Relaxed structures: amorphous SiO2/HfO2 with an oxide layer of 50% Li and 50% Nd

Each slab has the added oxide between SiO2 below and HfO2 above. Learned potentials melted, quenched and relaxed it. DFT then relaxed only its middle, for up to 12 steps.

A slab (Hf24Li4Nd4O104Si24), relaxed in r2SCAN:
160
Lattice="10.5 0 0 0 10.5 0 0 0 28" pbc="T T F"
O 8.869 8.301 5.053
O 10.175 5.834 5.174
O 0.759 0.532 5.31
O 6.502 7.397 5.3
O 6.655 10.052 5.303
O 6.299 2.237 5.439
O 0.396 3.266 5.356
O 8.28 4 5.454
O 0.887 8.255 5.615
Si 10.03 7.358 5.741
Si 7.415 8.677 5.697
Si 9.808 4.388 5.849
O 5.803 4.938 5.852
Si 6.811 3.659 6.046
Si 0.844 1.93 6.161
Si 6.358 0.833 6.284
Si 0.954 9.727 6.296
Si 6.037 6.415 6.495
O 2.39 1.992 6.724
O 4.859 0.7 7
O 2.43 9.941 6.964
O 4.779 7.23 7.137
O 7.738 0.859 7.183
O 9.678 7.114 7.304
O 7.6 8.695 7.34
O 10.159 9.803 7.318
Si 3.263 0.778 7.435
O 10.222 1.77 7.361
O 9.866 4.404 7.463
O 6.827 3.411 7.643
O 7.197 6.24 7.654
Si 9.21 0.554 7.83
Si 8.287 7.394 8.072
O 2.878 5.903 8.205
O 1.647 3.68 8.438
O 4.265 3.652 8.461
Si 3.914 7.117 8.48
Si 0.069 3.501 8.6
Si 5.839 3.452 8.95
O 3.292 1.014 9.048
Si 2.968 4.471 8.983
O 3.179 8.451 9.12
O 9.085 0.45 9.415
O 5.824 1.916 9.583
O 8.255 7.447 9.626
O 5.032 7.131 9.704
O 5.28 9.932 9.771
Si 4.641 0.904 10.032
O 10.206 3.014 10.011
O 6.264 4.352 10.161
Si 4.459 8.603 10.178
O 2.901 4.544 10.582
Si 9.167 0.091 10.994
Si 8.324 7.61 11.234
O 9.112 9.03 11.297
O 4.148 1.263 11.512
Nd 1.811 2.492 11.492
O 0.109 0.587 11.642
O 9.23 6.46 11.82
O 4.275 8.713 11.764
O 7.975 0.755 11.867
O 6.841 7.733 11.959
Nd 6.208 3.155 12.096
O 0.992 4.338 12.494
O 8.28 3.655 12.56
Hf 2.834 5.404 12.68
O 4.646 6.326 12.673
Si 5.306 7.783 12.691
O 1.825 7.163 12.944
O 3.997 3.579 13.013
Hf 9.56 4.908 13.066
Si 0.368 0.438 13.316
O 1.782 1.183 13.448
Si 7.976 0.547 13.553
O 0.418 9.355 13.731
O 6.579 1.298 13.878
Li 7.372 8.005 13.9
O 9.529 1.12 13.97
O 5.522 8.608 14.044
Nd 4.279 0.388 14.116
Si 1.586 8.225 14.109
O 8.159 9.559 14.109
O 8.349 6.259 14.309
O 2.729 5.132 14.642
O 6.105 4.794 14.716
O 2.821 9.111 14.668
O 9.947 4.212 14.938
Hf 4.268 3.962 15.053
Li 1.085 5.499 15.321
Si 7.26 5.724 15.353
O 1.032 7.558 15.508
O 4.131 2.093 15.713
Nd 9.484 8.887 15.961
O 6.967 7.096 16.245
O 0.846 10.128 16.621
O 4.323 10.151 16.588
O 7.792 4.813 16.658
Hf 9.619 3.858 16.813
O 4.208 7.587 16.834
Hf 2.561 8.902 16.805
O 7.554 9.956 16.765
O 4.266 4.623 16.953
O 0.856 4.767 17.004
Hf 5.872 8.77 17.073
Li 6.011 3.802 17.448
O 9.518 1.986 17.499
Li 2.482 3.863 17.521
O 9.45 7.253 17.726
O 6.104 2.049 17.898
Hf 4.234 1.164 17.969
O 2.386 2.08 17.985
O 2.084 7.535 18.147
Hf 0.78 0.826 18.217
Hf 7.698 0.796 18.228
Hf 4.237 6.123 18.264
Hf 0.674 6.222 18.348
Hf 7.684 6.271 18.292
O 6.119 7.546 18.607
O 2.56 10.136 18.607
O 9.381 4.873 18.728
O 5.908 10.167 18.703
O 6.034 5.034 18.769
O 9.494 10.265 18.761
O 2.522 5.111 18.858
O 0.73 0.888 20.368
O 4.233 0.883 20.368
O 7.738 0.887 20.372
O 0.733 6.138 20.38
O 4.235 6.133 20.377
O 7.741 6.136 20.376
O 0.737 3.611 20.576
O 4.233 3.607 20.566
O 7.738 3.61 20.571
O 0.737 8.858 20.568
O 4.238 8.856 20.562
O 7.742 8.858 20.566
Hf 2.488 9.973 20.848
Hf 2.486 4.725 20.864
Hf 5.986 4.724 20.857
Hf 9.487 4.727 20.864
Hf 5.989 9.974 20.851
Hf 9.489 9.977 20.854
Hf 0.735 2.135 21.958
Hf 4.234 2.135 21.953
Hf 7.736 2.138 21.958
Hf 0.738 7.392 21.963
Hf 4.239 7.389 21.958
Hf 7.74 7.39 21.959
O 2.483 0.842 22.319
O 5.985 0.843 22.324
O 9.485 0.845 22.329
O 2.488 6.096 22.334
O 5.991 6.094 22.329
O 9.487 6.097 22.338
O 2.487 3.284 22.391
O 5.982 3.284 22.381
O 9.485 3.287 22.39
O 2.491 8.539 22.381
O 5.989 8.536 22.38
O 9.489 8.541 22.386

A slab (Hf24Li4Nd4O104Si24), relaxed in r2SCAN:
160
Lattice="10.5 0 0 0 10.5 0 0 0 28" pbc="T T F"
O 4.819 0.511 5.151
O 2.461 5.691 5.314
O 5.513 8.206 5.302
O 1.726 8.403 5.417
O 7.354 10.024 5.418
O 10.147 10.12 5.391
O 2.208 0.648 5.479
O 3.628 3.132 5.505
O 5.112 5.533 5.491
O 7.657 6.452 5.456
O 10.402 6.494 5.684
Si 5.764 9.775 5.746
Si 3.611 1.467 5.827
Si 3.704 4.766 5.917
Si 6.106 6.777 5.894
Si 1.202 9.896 5.897
Si 1.471 6.856 5.952
Si 8.765 9.824 6.235
Si 8.962 6.721 6.426
O 8.879 8.307 6.831
O 8.666 0.412 7.425
O 3.866 1.414 7.428
O 5.441 9.821 7.353
O 3.632 4.993 7.538
O 6.324 6.992 7.5
O 1.096 9.805 7.501
O 8.414 3.063 7.573
O 1.766 6.825 7.561
O 8.94 5.704 7.706
Si 5.03 0.634 8.244
Si 7.987 1.631 8.222
O 6.371 1.542 8.294
Si 3.048 6.274 8.382
Si 8.961 4.293 8.503
O 4.09 7.516 8.581
O 0.04 3.918 8.863
Si 5.627 7.021 8.978
Si 0.844 10.34 9.003
O 0.337 1.365 9.094
O 4.831 10.483 9.647
O 5.789 5.513 9.723
O 10.296 9.34 9.709
O 8.28 1.4 9.797
O 2.239 10.266 9.803
O 8.257 4.712 9.853
O 2.461 6.064 9.93
Si 0.367 2.751 9.964
O 6.093 8.055 10.143
O 1.861 2.899 10.545
O 10.354 6.708 10.521
Si 3.582 10.391 10.629
Si 6.901 4.744 10.687
Si 10.298 8.311 10.965
Si 1.415 6.504 11.132
Li 7.85 10.021 11.102
O 9.746 2.862 11.181
O 6.877 3.163 11.206
Si 8.258 2.122 11.284
O 3.835 1.27 11.435
O 3.896 9.096 11.524
O 1.342 8.184 11.633
Si 5.413 8.45 11.608
Si 2.54 2.18 11.848
O 9.149 8.714 11.98
O 7.121 5.555 12.074
O 8.15 0.968 12.341
O 6.338 9.509 12.34
O 1.533 1.102 12.522
O 1.436 5.673 12.478
O 5.081 7.128 12.463
O 3.053 3.254 12.907
Li 5.141 0.476 13.113
Li 5.976 3.562 13.102
Li 3.276 5.085 13.129
Si 6.152 6.211 13.308
Nd 9.48 5.794 13.693
O 5.218 5.075 13.925
O 7.272 7.108 14.046
Nd 1.577 9.47 14.009
Nd 8.11 9.483 13.978
O 7.507 3.327 14.05
O 3.514 0.382 14.459
Nd 1.575 2.402 14.506
O 10.228 7.802 14.545
O 0.07 0.473 14.71
O 6.38 0.824 14.652
O 10.49 4.062 14.717
Si 7.212 2.188 15.084
Hf 4.635 0.295 16.052
O 8.469 1.836 16.093
O 3.392 2.747 16.163
O 8.928 5.873 16.218
O 3.546 8.991 16.215
O 6.15 2.644 16.316
O 8.805 9.384 16.317
O 3.64 5.901 16.428
O 6.057 9.23 16.384
O 0.92 5.949 16.532
O 0.935 9.317 16.469
O 6.136 5.877 16.577
Hf 10.12 0.499 16.742
O 0.683 2.343 16.694
Hf 10.227 4.285 16.694
Hf 10.116 7.622 16.652
Hf 4.795 4.217 16.775
Hf 4.874 7.537 16.901
O 3.425 0.611 17.703
O 8.641 3.983 17.946
Hf 7.58 5.814 17.928
Hf 7.464 9.394 17.941
Hf 7.437 2.247 18.01
Hf 2.316 2.378 17.956
Hf 2.297 5.891 18.01
Hf 2.314 9.326 17.965
O 8.648 7.591 18.095
O 6.169 0.616 18.348
O 8.714 0.597 18.261
O 3.471 4.115 18.294
O 0.983 0.533 18.419
O 6.135 4.059 18.434
O 0.953 4.17 18.407
O 0.921 7.645 18.406
O 3.484 7.613 18.357
O 6.175 7.645 18.466
O 2.088 2.35 20.08
O 7.34 2.351 20.098
O 2.083 5.849 20.079
O 7.335 5.854 20.097
O 2.089 9.364 20.081
O 7.344 9.361 20.098
O 4.814 2.353 20.29
O 10.058 2.351 20.284
O 10.055 5.85 20.281
O 4.81 5.855 20.284
O 4.815 9.356 20.289
O 10.061 9.352 20.286
Hf 0.675 0.603 20.566
Hf 5.93 0.604 20.583
Hf 0.671 4.101 20.564
Hf 5.926 4.103 20.58
Hf 0.67 7.601 20.562
Hf 5.925 7.604 20.581
Hf 8.592 2.348 21.681
Hf 3.335 2.352 21.671
Hf 8.589 5.849 21.68
Hf 3.333 5.852 21.668
Hf 3.337 9.356 21.669
Hf 8.594 9.351 21.681
O 2.044 0.608 22.042
O 2.04 4.104 22.037
O 2.041 7.605 22.032
O 4.484 0.603 22.103
O 7.298 0.603 22.059
O 9.741 0.6 22.101
O 4.48 4.106 22.098
O 7.294 4.102 22.054
O 9.737 4.1 22.098
O 4.48 7.603 22.099
O 7.295 7.603 22.054
O 9.737 7.597 22.096

A slab (Hf24Li4Nd4O104Si24), relaxed in r2SCAN:
160
Lattice="10.5 0 0 0 10.5 0 0 0 28" pbc="T T F"
O 3.666 2.724 5.147
O 3.032 5.545 5.071
O 1.016 7.548 5.105
O 10.329 9.98 5.296
O 8.821 7.913 5.372
O 4.324 0.111 5.532
O 6.169 8.656 5.496
O 1.853 0.997 5.679
O 6.963 6.157 5.736
O 3.54 8.05 5.733
O 9.912 2.078 5.792
Si 3.625 4.202 5.837
Si 2.386 6.914 5.753
Si 10.304 8.427 5.774
Si 3.38 1.358 5.999
Si 7.364 7.682 6.039
Si 0.332 0.782 6.114
Si 4.714 9.126 6.077
O 7.902 3.769 6.224
O 5.187 4.408 6.204
O 10.488 4.592 6.516
Si 6.7 4.818 6.582
Si 9.413 3.357 6.66
O 2.556 3.998 7.061
O 1.871 6.428 7.236
O 10.494 8.426 7.404
Si 1.29 4.928 7.472
O 3.558 1.579 7.606
O 7.48 7.823 7.639
O 0.295 0.471 7.718
O 4.841 9.188 7.678
O 9.469 2.91 8.22
O 6.757 5.049 8.193
Si 10.331 9.633 8.493
O 4.723 3.605 8.82
Si 4.198 2.096 8.975
O 0.899 4.463 8.978
O 8.828 9.494 9.082
O 5.346 0.924 9.182
Si 7.669 8.303 9.167
Si 4.986 9.786 9.163
Li 1.245 1.297 9.376
Si 5.613 4.928 9.37
Si 10.067 3.677 9.541
O 4.69 6.185 9.606
Li 7.236 0.621 9.736
O 6.444 9.229 9.684
O 0.846 9.785 9.738
O 2.906 2.009 9.957
O 9.135 4.831 10.088
O 3.781 9.406 10.078
O 7.948 7.107 10.203
O 10.332 2.456 10.585
O 6.607 4.765 10.723
Si 8.024 5.626 10.968
O 7.786 1.644 11.053
Nd 3.655 7.44 11.239
Si 0.882 9.895 11.418
Si 3.026 1.711 11.6
O 9.969 0.138 11.737
Si 9.268 1.634 11.683
O 2.058 0.435 11.812
O 4.582 1.53 11.83
O 2.356 5.59 11.769
O 1.235 8.417 11.906
O 2.346 2.966 12.353
O 5.343 8.409 12.422
Li 5.264 10.342 12.378
O 8.535 5.654 12.475
Si 2.938 4.436 12.742
Nd 6.364 2.812 12.823
O 4.512 4.36 12.976
O 9.086 2.338 13.104
Nd 0.499 6.575 13.155
Si 5.464 7.758 13.898
O 5.759 0.958 14.11
O 2.171 4.909 14.134
O 6.403 6.471 14.064
O 3.959 7.266 14.313
O 9.307 7.413 14.424
Li 4.91 5.345 14.643
O 10.176 4.683 14.709
O 6.863 3.914 14.81
Hf 8.145 5.792 14.832
O 10.123 10.299 14.84
O 6.111 8.958 14.854
O 3.631 9.908 15.01
O 1.293 7.527 15.091
Si 5.177 10.344 15.077
Nd 9.709 1.886 15.324
Si 1.143 4.349 15.27
O 1.56 2.826 15.621
Hf 10.107 8.664 15.851
Hf 2.937 8.223 15.986
O 7.734 7.073 16.41
O 4.706 4.888 16.614
O 8.361 4.732 16.668
O 1.605 5.018 16.677
O 5.481 10.469 16.667
Hf 6.64 3.593 16.811
O 4.849 7.736 16.82
O 1.408 9.43 16.786
O 8.447 9.621 16.876
O 7.762 1.962 17.018
Hf 6.633 8.639 17.129
Hf 3.155 3.497 17.174
O 4.974 2.493 17.381
O 10.308 1.458 17.569
O 10.099 7.207 17.676
O 2.812 7.124 17.897
O 2.748 1.79 18.096
Hf 1.31 0.29 18.243
Hf 8.348 6.036 18.206
Hf 4.755 6.229 18.201
Hf 8.566 0.558 18.26
Hf 1.104 6.109 18.322
Hf 4.664 0.736 18.352
O 6.594 4.69 18.623
O 6.594 7.282 18.637
O 3.131 4.664 18.774
O 10.044 4.872 18.837
O 3.222 9.918 18.77
O 6.59 10.149 18.775
O 10.12 9.857 18.9
O 1.346 0.666 20.42
O 4.853 0.668 20.415
O 8.356 0.662 20.424
O 1.342 5.913 20.42
O 4.852 5.913 20.416
O 8.348 5.912 20.42
O 1.347 3.389 20.609
O 4.849 3.391 20.609
O 8.347 3.384 20.609
O 1.351 8.641 20.612
O 4.855 8.643 20.6
O 8.357 8.638 20.611
Hf 3.097 4.509 20.902
Hf 6.601 4.509 20.903
Hf 10.096 4.508 20.902
Hf 3.104 9.76 20.898
Hf 6.607 9.761 20.898
Hf 10.103 9.761 20.909
Hf 1.349 1.924 22.001
Hf 4.851 1.926 21.998
Hf 8.349 1.924 22.005
Hf 1.347 7.175 22.001
Hf 4.85 7.178 21.993
Hf 8.35 7.173 22.002
O 3.105 0.636 22.366
O 6.601 0.637 22.368
O 10.104 0.635 22.381
O 3.098 3.077 22.429
O 6.598 3.078 22.433
O 10.097 3.076 22.429
O 3.098 5.888 22.366
O 6.601 5.887 22.372
O 10.098 5.884 22.372
O 3.104 8.327 22.423
O 6.598 8.328 22.424
O 10.101 8.326 22.437

A slab (Hf24Li4Nd4O104Si24), relaxed in r2SCAN:
160
Lattice="10.5 0 0 0 10.5 0 0 0 28" pbc="T T F"
O 9.397 2.346 5.148
O 0.727 4.237 5.181
O 8.346 4.826 5.155
Si 9.644 3.925 5.55
O 1.41 1.772 5.617
O 10.32 10.194 5.639
O 3.377 3.662 5.825
O 6.551 6.678 5.761
Si 10.37 1.303 5.934
Si 1.814 3.294 6.028
O 2.364 9.515 6.143
Si 7.235 5.285 6.271
O 6.019 4.172 6.416
O 4.699 8.564 6.367
Si 0.819 9.331 6.593
O 4.219 6.012 6.686
Si 4.443 4.417 6.809
Si 5.361 7.169 6.753
O 0.429 7.787 6.922
O 9.6 4.135 7.136
Si 3.451 9.07 7.271
O 9.992 1.498 7.515
O 1.483 3.366 7.626
O 7.773 5.666 7.781
O 2.749 7.837 8.108
O 0.869 9.965 8.093
O 4.112 3.984 8.334
Si 0.24 4.218 8.255
Si 1.226 7.245 8.27
O 5.928 7.349 8.281
O 4.053 10.207 8.274
O 0.948 5.666 8.367
Si 10.428 0.563 8.769
Si 7.101 6.556 8.964
O 6.487 10.077 9.202
O 9.096 10.214 9.216
O 10.111 3.827 9.642
O 6.298 5.384 9.742
O 0.593 7.737 9.714
O 7.929 7.752 9.703
Si 4.905 9.988 9.67
Si 4.978 4.368 9.774
Si 7.835 9.445 9.84
Li 8.332 3.839 9.892
Li 3.682 7.27 9.887
O 0.619 1.248 10.012
O 3.832 5.222 10.523
O 4.734 8.612 10.478
O 4.355 0.698 10.592
O 5.675 3.232 10.699
Li 0.318 4.141 11.289
Si 0.594 7.207 11.264
O 2.131 6.7 11.429
O 7.762 9.721 11.434
Si 0.718 1.086 11.626
O 9.988 6.01 11.596
O 7.879 4.357 11.699
O 7.445 1.787 11.916
O 2.044 0.217 11.952
Si 3.307 5.732 12.007
Si 3.653 0.633 12.073
Si 6.671 3.215 12.061
O 9.818 0.551 12.189
O 1.008 2.606 12.178
O 0.415 8.412 12.304
Si 8.212 0.479 12.529
O 3.587 2.188 12.568
Si 8.742 5.461 12.62
Nd 5.894 8.545 12.69
O 2.539 4.569 12.797
O 4.483 6.426 12.798
Si 2.315 3.001 13.122
O 4.514 10.26 13.06
O 7.821 6.61 13.251
O 5.977 3.513 13.451
O 9.446 4.607 13.79
O 7.528 10.244 13.799
Si 0.648 8.422 13.93
O 8.9 1.766 14.401
O 2.021 2.718 14.632
O 0.493 6.915 14.55
O 2.054 8.789 14.631
O 9.884 9.193 14.568
O 5.756 7.866 14.758
Nd 5.481 5.536 14.874
Hf 9.097 3.479 15.397
Nd 8.817 7.121 15.531
Hf 8.784 0.112 15.551
Nd 5.41 2.146 15.722
O 7.182 3.969 15.882
O 4.083 4.061 15.862
Hf 1.926 7.409 16.146
O 0.162 2.633 16.408
O 7.782 9.032 16.436
O 4.808 10.291 16.36
Hf 2.243 3.458 16.479
O 1.568 5.391 16.482
O 3.884 6.97 16.515
O 7.383 1.171 16.62
Hf 5.863 8.536 16.57
O 9.331 5.159 16.672
O 6.785 6.482 16.753
O 10.342 0.049 17.001
O 3.421 1.916 17.309
O 0.125 7.579 17.37
O 2.288 8.85 17.711
Hf 7.343 4.887 17.918
Hf 3.737 10.488 18.035
O 6.1 3.214 18.114
Hf 0.261 5.475 18.208
Hf 10.486 1.991 18.343
O 8.753 3.062 18.325
O 1.212 3.624 18.414
O 4.875 8.649 18.399
Hf 0.417 9.371 18.43
Hf 7.247 1.636 18.555
Hf 3.94 6.898 18.584
O 1.679 0.479 18.947
Li 4.379 2.768 18.946
O 5.407 0.736 18.988
O 5.463 5.73 18.962
O 8.901 5.719 19.041
O 2.057 6.163 18.996
O 9.066 0.523 19.055
O 0.203 1.984 20.645
O 3.709 1.98 20.643
O 7.209 1.981 20.644
O 0.202 7.235 20.657
O 3.708 7.231 20.655
O 7.21 7.234 20.656
O 3.711 4.706 20.847
O 7.213 4.707 20.848
O 0.21 9.955 20.844
O 3.71 9.953 20.84
O 7.211 9.953 20.844
O 0.211 4.708 20.851
Hf 1.96 0.569 21.126
Hf 5.462 0.568 21.126
Hf 8.96 0.571 21.129
Hf 1.961 5.821 21.14
Hf 5.463 5.82 21.14
Hf 8.96 5.824 21.143
Hf 0.211 3.232 22.232
Hf 3.711 3.231 22.229
Hf 7.212 3.23 22.232
Hf 0.209 8.488 22.239
Hf 3.711 8.487 22.235
Hf 7.211 8.486 22.238
O 1.96 1.938 22.597
O 5.46 1.937 22.598
O 8.959 1.938 22.604
O 1.958 7.192 22.61
O 5.46 7.191 22.612
O 8.958 7.192 22.618
O 1.964 4.379 22.663
O 5.461 4.378 22.662
O 8.962 4.38 22.664
O 1.962 9.634 22.657
O 5.459 9.633 22.658
O 8.961 9.635 22.66

A slab (Hf24Li4Nd4O104Si24), relaxed in r2SCAN:
160
Lattice="10.5 0 0 0 10.5 0 0 0 29" pbc="T T F"
O 9.19 0.723 5.479
O 6.332 1.3 5.459
O 3.861 0.31 5.622
O 1.359 10.039 5.705
O 3.289 8.157 5.886
O 3.444 5.372 6.038
Si 7.74 1.018 6.233
Si 4.929 1.329 6.312
Si 2.856 9.693 6.268
Si 10.483 0.13 6.351
O 4.402 2.863 6.393
Si 3.821 6.833 6.665
O 5.456 6.79 6.682
O 1.947 3.514 7.038
Si 3.469 4.04 6.988
O 7.414 4.981 6.952
O 8.003 7.577 7.048
O 7.447 10.14 7.015
O 0.426 1.409 7.221
O 7.867 2.301 7.22
O 9.841 3.925 7.186
O 9.927 9.384 7.224
Si 6.879 6.454 7.377
Si 0.567 2.962 7.612
Si 8.284 3.799 7.647
Si 8.409 9.022 7.653
O 5.157 0.792 7.846
O 3.045 9.826 7.898
O 3.082 6.84 8.143
O 3.98 4.497 8.493
O 5.314 8.679 8.666
Si 4.472 10.071 8.672
O 6.716 6.516 8.996
O 0.556 2.949 9.23
O 8.104 3.951 9.239
O 8.279 9.181 9.245
Si 3.523 5.834 9.326
Si 5.812 7.589 9.791
Si 9.653 3.575 10.029
O 3.986 10.262 10.215
O 2.275 5.672 10.331
O 4.641 6.567 10.254
O 10.157 5.034 10.483
O 8.935 7.288 10.809
Si 8.215 8.735 10.812
O 6.603 8.333 10.994
Li 0.641 1.374 11.222
O 9.218 2.604 11.187
O 2.849 8.031 11.437
Si 3.004 9.669 11.398
O 1.532 10.243 11.491
Si 9.738 6.151 11.558
Si 2.167 6.6 11.663
O 8.916 9.724 11.848
O 4.874 4.063 12.053
O 0.608 6.884 12.112
Li 8.966 1.154 12.349
Nd 7.109 3.788 12.344
O 8.867 5.45 12.713
O 2.475 3.046 12.822
O 3.839 9.966 12.758
O 2.755 5.676 12.852
Si 3.626 4.244 13.007
O 0.305 1.387 13.202
O 7.471 1.758 13.221
Nd 0.209 9.298 13.441
Si 1.556 2.139 13.821
Si 3.91 0.248 14.141
O 5.057 1.38 14.069
O 8.9 7.799 14.237
Si 6.622 1.004 14.331
O 2.499 0.982 14.526
O 7.039 4.701 14.452
O 6.842 9.915 14.488
O 3.945 4.471 14.568
Hf 8.622 5.902 14.778
O 1.872 7.895 14.9
O 1.254 3.159 15.091
O 10.286 5.274 15.353
O 4.188 9.795 15.39
O 9.639 10.034 15.403
Nd 2.015 5.605 15.487
Hf 8.085 8.954 15.657
O 6.917 1.612 15.817
O 9.395 2.594 16.177
Nd 5.506 5.082 16.179
Hf 2.989 8.633 16.386
Si 0.418 3.027 16.492
O 7.654 6.86 16.521
Li 0.216 0.13 16.709
Li 3.289 2.064 16.676
Si 7.917 2.355 16.78
O 3.69 6.786 16.866
O 3.754 3.86 17.049
O 1.103 1.731 17.218
O 7.345 3.807 17.244
O 1.386 9.343 17.302
O 0.75 4.225 17.534
O 7.826 9.165 17.738
O 7.981 1.625 18.244
O 4.197 8.981 18.151
O 4.208 1.647 18.294
O 0.614 6.91 18.352
O 5.437 5.406 18.552
Hf 7.808 7.17 18.673
Hf 4.152 3.683 18.929
Hf 4.216 7.018 18.997
O 10.079 0.086 19.097
O 8.764 5.445 19.08
Hf 0.828 8.829 19.102
Hf 7.867 3.668 19.228
Hf 0.935 1.572 19.253
Hf 0.844 5.269 19.261
O 2.833 5.397 19.28
Hf 7.999 10.338 19.346
Hf 4.241 0.084 19.388
O 2.164 0.056 19.595
O 6.134 7.696 19.642
O 9.741 2.959 19.739
O 9.246 8.27 19.707
O 2.353 2.951 19.771
O 6.032 3.128 19.794
O 2.539 7.989 19.829
O 6.148 10.455 19.841
O 0.785 1.426 21.361
O 4.281 1.427 21.363
O 7.784 1.426 21.362
O 0.785 6.677 21.366
O 4.282 6.676 21.367
O 7.781 6.678 21.366
O 0.782 3.948 21.554
O 4.283 3.949 21.559
O 7.783 3.949 21.557
O 0.782 9.198 21.557
O 4.286 9.201 21.556
O 7.782 9.198 21.56
Hf 2.532 2.83 21.847
Hf 6.032 2.831 21.847
Hf 9.533 2.83 21.847
Hf 2.534 8.081 21.85
Hf 6.031 8.079 21.853
Hf 9.533 8.08 21.851
Hf 0.783 0.165 22.943
Hf 4.284 0.165 22.944
Hf 7.783 0.164 22.945
Hf 0.783 5.414 22.945
Hf 4.282 5.415 22.948
Hf 7.783 5.414 22.946
O 6.034 1.449 23.314
O 2.531 1.454 23.32
O 9.533 1.45 23.316
O 2.533 6.705 23.322
O 6.03 6.7 23.322
O 9.533 6.701 23.32
O 2.53 4.263 23.374
O 6.034 4.259 23.376
O 9.533 4.261 23.374
O 2.534 9.515 23.373
O 6.032 9.508 23.381
O 9.534 9.511 23.377

A slab (Hf24Li4Nd4O104Si24), relaxed in r2SCAN:
160
Lattice="10.5 0 0 0 10.5 0 0 0 28" pbc="T T F"
O 3.067 4.83 5.131
O 4.667 7.1 5.199
O 5.625 4.54 5.251
O 2.52 8.545 5.326
O 5.421 1.825 5.512
O 1.335 2.779 5.54
Si 4.436 5.567 5.645
O 4.965 9.688 5.644
O 0.708 10.421 5.583
O 0.04 7.7 5.661
O 9.241 5.176 5.771
Si 4.02 8.399 5.935
O 3.071 0.876 6.032
O 7.597 3.036 6.01
Si 1.106 8.886 6.043
Si 1.522 1.25 6.146
Si 5.995 3.208 6.116
Si 2.011 4.146 6.173
Si 4.64 0.647 6.277
Si 10.241 6.297 6.439
O 1.077 5.396 6.627
Si 8.636 4.002 6.741
O 4.352 5.691 7.266
O 9.753 3.099 7.482
O 2.792 3.655 7.526
O 5.402 3.393 7.64
O 3.855 8.33 7.565
O 1.115 1.322 7.691
O 1.316 8.785 7.67
O 5.012 0.699 7.861
O 7.817 4.798 7.897
O 9.558 6.74 7.858
Si 4.153 4.334 8.125
Si 10.461 2.067 8.499
Si 2.661 8.774 8.587
Si 8.626 5.834 8.826
O 9.333 1.062 8.988
Li 6.478 8.294 9.042
O 2.845 10.269 9.13
Si 4.135 0.77 9.189
O 7.676 9.51 9.204
O 3.534 2.141 9.674
O 4.101 4.758 9.677
O 7.569 6.71 9.65
O 0.522 2.831 9.855
O 9.511 5.01 9.892
O 2.876 7.851 9.908
Si 8.475 0.087 9.971
O 4.989 0.098 10.409
O 1.605 5.135 10.399
Si 0.257 4.258 10.615
O 5.501 7.519 10.705
O 7.456 1.081 10.864
Si 3.109 4.869 10.962
Si 3.941 7.607 11.127
O 9.572 10.063 11.087
Si 6.891 6.678 11.169
Si 6.027 0.759 11.506
O 6.649 5.169 11.638
Nd 2.839 1.552 11.727
O 3.517 6.207 11.79
Li 8.321 4.128 11.857
O 3.171 3.736 12.098
O 5.203 1.952 12.164
O 10.351 4.282 12.164
O 7.783 7.504 12.205
O 3.754 8.736 12.276
Si 10.014 10.403 12.601
O 0.751 0.932 12.659
O 6.059 10.051 12.659
O 7.755 3.111 13.243
Nd 0.069 6.566 13.19
O 8.663 0.505 13.41
Nd 5.597 4.019 13.383
O 10.211 8.995 13.412
Si 4.708 9.453 13.373
O 3.682 0.156 13.837
Li 0.643 2.309 14.015
Si 8.329 1.967 14.166
Nd 7.762 8.614 14.176
O 5.458 5.912 14.555
O 1.626 6.904 14.643
O 5.353 8.639 14.575
O 8.996 6.711 14.696
Si 3.594 1.188 15.105
O 2.111 1.797 15.136
O 4.807 2.213 15.131
O 9.655 2.189 15.084
Li 0.628 9.005 15.097
O 7.284 1.636 15.358
Hf 5.138 7.085 16.018
O 3.394 8.25 16.313
O 7.15 7.653 16.408
O 7.514 4.962 16.524
O 3.735 0.461 16.588
O 0.251 5.312 16.613
Hf 1.857 6.81 16.601
O 0.059 7.893 16.565
O 0.165 10.448 16.576
O 3.658 5.678 16.66
Hf 8.89 6.439 16.695
O 7.329 10.215 16.68
Hf 8.901 1.15 16.821
Hf 5.855 1.386 16.896
Hf 1.565 1.4 17.119
O 10.353 2.346 17.686
O 5.198 3.078 17.723
O 7.538 2.221 17.846
O 2.251 3.117 17.82
O 5.273 8.088 18.102
Hf 3.636 9.271 18.09
Hf 7.065 4.144 18.198
Hf 0.377 4.208 18.23
Hf 3.77 4.441 18.199
Hf 7.11 8.958 18.204
Hf 0.043 9.073 18.216
O 1.913 8.16 18.328
O 8.844 7.867 18.369
O 5.477 0.137 18.564
O 1.995 0.205 18.643
O 8.995 5.093 18.64
O 9.017 0.003 18.651
O 5.525 5.396 18.731
O 1.953 5.469 18.699
O 0.224 4.175 20.33
O 3.722 4.173 20.332
O 7.221 4.174 20.33
O 0.223 9.425 20.328
O 3.722 9.423 20.329
O 7.223 9.424 20.327
O 0.224 1.452 20.523
O 3.724 1.451 20.524
O 7.223 1.451 20.523
O 0.224 6.702 20.524
O 3.723 6.7 20.527
O 7.224 6.7 20.523
Hf 1.973 0.338 20.813
Hf 5.473 0.338 20.812
Hf 8.974 0.339 20.812
Hf 1.972 5.587 20.815
Hf 5.473 5.587 20.815
Hf 8.974 5.588 20.814
Hf 0.224 2.923 21.913
Hf 3.724 2.923 21.914
Hf 7.223 2.923 21.913
Hf 0.224 8.175 21.913
Hf 3.724 8.173 21.914
Hf 7.224 8.174 21.911
O 1.974 1.776 22.338
O 5.473 1.778 22.337
O 8.973 1.776 22.337
O 1.971 4.218 22.29
O 5.473 4.219 22.289
O 8.973 4.217 22.286
O 1.973 7.027 22.339
O 5.475 7.029 22.337
O 8.974 7.027 22.338
O 1.971 9.469 22.287
O 5.474 9.469 22.286
O 8.972 9.468 22.284
